Relaxed crystal structures

Ho2Co2Al (Immm), relaxed in r2SCAN:
{"group": "Immm", "cell": {"a": 4.099, "b": 5.309, "c": 8.382}, "sites": [["Ho", "4i", 0, 0, 0.2946], ["Co", "4g", 0, 0.2864, 0], ["Al", "2b", 0, 0.5, 0.5]]}

Pr2Co2Al (C2/c), relaxed in r2SCAN:
{"group": "C2/c", "cell": {"a": 9.457, "b": 5.79, "c": 7.764, "beta": 103.02}, "sites": [["Pr", "8f", 0.3531, 0.1397, 0.3529], ["Co", "8f", 0.1477, 0.145, 0.006], ["Al", "4e", 0, 0.1162, 0.25]]}

La2Co2Al (C2/c), relaxed in r2SCAN:
{"group": "C2/c", "cell": {"a": 9.519, "b": 5.792, "c": 7.834, "beta": 105.15}, "sites": [["La", "8f", 0.3552, 0.1466, 0.3518], ["Co", "8f", 0.1437, 0.1488, 0.0107], ["Al", "4e", 0, 0.1175, 0.25]]}

La2Ni2Al (Immm), relaxed in r2SCAN:
{"group": "Immm", "cell": {"a": 4.335, "b": 5.546, "c": 8.674}, "sites": [["La", "4i", 0, 0, 0.2999], ["Ni", "4g", 0, 0.2497, 0], ["Al", "2b", 0, 0.5, 0.5]]}

La2Rh2Al (C2/c), relaxed in r2SCAN:
{"group": "C2/c", "cell": {"a": 10.253, "b": 5.782, "c": 7.786, "beta": 105.32}, "sites": [["La", "8f", 0.3523, 0.1471, 0.3494], ["Rh", "8f", 0.1294, 0.1339, 0.0094], ["Al", "4e", 0, 0.1222, 0.25]]}

Nd2Rh2Al (Cmce), relaxed in r2SCAN:
{"group": "Cmce", "cell": {"a": 5.947, "b": 9.937, "c": 7.278}, "sites": [["Nd", "8f", 0, 0.3383, 0.0935], ["Rh", "8e", 0.25, 0.0943, 0.25], ["Al", "4a", 0, 0, 0]]}

Nd2Rh2Al (Fdd2), relaxed in r2SCAN:
{"group": "Fdd2", "cell": {"a": 10.484, "b": 14.916, "c": 5.543}, "sites": [["Nd", "16b", 0.1679, 0.0496, 0.51], ["Rh", "16b", 0.1682, 0.1188, -0.0034], ["Al", "8a", 0, 0, -0.0109]]}

Nd2Rh2Al (Immm), relaxed in r2SCAN:
{"group": "Immm", "cell": {"a": 4.153, "b": 5.898, "c": 8.774}, "sites": [["Nd", "4i", 0, 0, 0.3023], ["Rh", "4g", 0, 0.2514, 0], ["Al", "2b", 0, 0.5, 0.5]]}
